Relaxed crystal structures

Ba2Au17 (R-3m), no spin, relaxed in r2SCAN:
{"group": "R-3m", "cell": {"a": 9.767, "c": 14.08}, "sites": [["Ba", "6c", 0, 0, 0.3401], ["Au", "6c", 0, 0, 0.1], ["Au", "9d", 0.5, 0, 0.5], ["Au", "18f", 0.3032, 0, 0], ["Au", "18h", 0.166, 0.834, 0.4886]]}

Sr3Au8 (Immm), relaxed in r2SCAN:
{"group": "Immm", "cell": {"a": 15.58, "b": 7.466, "c": 4.51}, "sites": [["Sr", "2d", 0.5, 0, 0.5], ["Sr", "4e", 0.1379, 0, 0], ["Au", "8n", 0.3359, 0.1927, 0], ["Au", "4f", 0.2179, 0.5, 0], ["Au", "4h", 0, 0.1857, 0.5]]}

Sr3Au8 (Immm), relaxed in MS2:
{"group": "Immm", "cell": {"a": 3.984, "b": 4.519, "c": 28.969}, "sites": [["Sr", "2a", 0, 0, 0], ["Sr", "4j", 0.5, 0, 0.3539], ["Au", "4i", 0, 0, 0.2554], ["Au", "4i", 0, 0, 0.4532], ["Au", "4j", 0.5, 0, 0.097], ["Au", "4j", 0.5, 0, 0.189]]}

Sr3Au8 (Immm), relaxed in MS2:
{"group": "Immm", "cell": {"a": 15.24, "b": 7.393, "c": 4.526}, "sites": [["Sr", "2d", 0.5, 0, 0.5], ["Sr", "4e", 0.136, 0, 0], ["Au", "8n", 0.3325, 0.1926, 0], ["Au", "4f", 0.2175, 0.5, 0], ["Au", "4h", 0, 0.1857, 0.5]]}

CsK2Au7 (Amm2), relaxed in r2SCAN:
{"group": "Amm2", "cell": {"a": 7.33, "b": 5.56, "c": 13.404}, "sites": [["Cs", "2a", 0, 0, 0], ["K", "2a", 0, 0, 0.322], ["K", "2b", 0.5, 0, 0.1674], ["Au", "2a", 0, 0, 0.6706], ["Au", "4c", 0.3058, 0, 0.5624], ["Au", "4c", 0.3068, 0, 0.7744], ["Au", "4e", 0.5, 0.2482, 0.4172]]}

CsK2Au7 (Cmmm), relaxed in r2SCAN:
{"group": "Cmmm", "cell": {"a": 5.528, "b": 15.068, "c": 6.616}, "sites": [["Cs", "2c", 0.5, 0, 0.5], ["K", "4i", 0, 0.3311, 0], ["Au", "2a", 0, 0, 0], ["Au", "4f", 0.25, 0.25, 0.5], ["Au", "8n", 0, 0.1239, 0.2796]]}

K3Au7 (Cmmm), no spin, relaxed in r2SCAN:
{"group": "Cmmm", "cell": {"a": 5.468, "b": 13.348, "c": 7.299}, "sites": [["K", "2c", 0.5, 0, 0.5], ["K", "4i", 0, 0.3388, 0], ["Au", "2a", 0, 0, 0], ["Au", "4f", 0.25, 0.25, 0.5], ["Au", "8n", 0, 0.1074, 0.3028]]}

Rb3Au7 (Cmmm), no spin, relaxed in r2SCAN:
{"group": "Cmmm", "cell": {"a": 5.613, "b": 13.428, "c": 7.308}, "sites": [["Rb", "2c", 0.5, 0, 0.5], ["Rb", "4i", 0, 0.3369, 0], ["Au", "2a", 0, 0, 0], ["Au", "4f", 0.25, 0.25, 0.5], ["Au", "8n", 0, 0.1081, 0.3034]]}
